Relaxed point defects in NbSiO4 (I41/amd)

Each is one defect in a periodic cell, named by the atoms that it adds and removes. Nearby atoms may have rearranged, and its site needn't be the most stable one. Unless it was free, the lattice is the bulk crystal's, which may come from another functional.

One interstitial O atom (Nb12O49Si12, net moment 0.3 μB), relaxed in r2SCAN with the lattice free:
73
Lattice="6.4707 -6.5103 0.0404 -3.3176 -3.283 -8.7841 13.2656 13.2356 17.5319" pbc="T T T"
O -1.252 -4.867 -8.436
Si 3.22 -8.069 -6.579
O 2.03 -4.86 -6.211
O 4.429 -7.777 -5.55
Si 3.232 -4.868 -5.131
Nb 0.02 -1.541 -5.119
O 3.235 -6.054 -4.006
O 3.243 -3.68 -4.034
O 1.182 -1.594 -3.26
O 5.484 -4.724 -2.572
O 1.16 1.057 -2.301
Nb 3.277 -4.878 -2.219
Si -0.02 -1.612 -2.167
O 3.303 -2.794 -1.835
O 3.341 -0.439 -1.84
O 6.638 -2.786 -1.156
O -0.194 -0.495 -0.997
Nb 6.481 -4.918 -0.705
Si 3.274 -1.62 -0.728
O 2.043 1.826 -0.273
O 4.443 -1.611 0.379
Nb 6.538 -1.575 0.72
Si 3.291 1.706 0.744
O 6.366 -3.653 1.065
O 6.594 0.528 1.091
O 3.254 0.513 1.841
O 3.404 2.894 1.834
Nb 9.814 -1.52 2.217
Si 6.586 1.726 2.173
O 7.711 -1.622 2.527
O 5.425 1.713 3.303
O 7.784 1.731 3.26
Nb 9.866 1.744 3.623
Si 6.511 5.229 3.76
O 9.941 -2.68 4.037
O 9.618 -0.344 3.963
O 6.766 3.894 4.75
O 11.733 -0.803 4.985
Si 10.15 -1.474 5.147
Nb 6.631 1.731 5.105
O 8.743 1.743 5.454
O 11.123 1.817 5.469
O 8.712 5.049 6.224
Si 9.921 1.723 6.566
Nb 6.491 4.901 6.589
O 13.151 0.534 6.873
O 13.183 2.927 6.936
O 9.944 7.109 7.627
O 9.843 2.891 7.678
Si 13.145 1.712 8.016
Nb 9.879 5.014 8.01
O 7.759 4.935 8.398
O 11.996 5.07 8.377
O 11.946 1.745 9.109
O 14.303 1.668 9.15
Si 13.176 5.049 9.474
Nb 9.918 8.289 9.555
O 9.857 6.18 9.843
O 16.514 3.924 9.917
O 13.207 3.853 10.56
O 13.188 6.231 10.579
Nb 13.158 8.351 10.972
O 11.04 8.226 11.308
O 8.739 8.404 11.292
O 15.302 5.092 12.068
O 13.188 7.158 12.774
O 13.282 9.543 12.796
O 10.601 9.872 13.099
Nb 16.521 5.059 13.843
Si 13.203 8.343 13.886
O 12.08 11.709 14.221
O 14.411 8.275 14.971
O 17.684 8.319 17.147
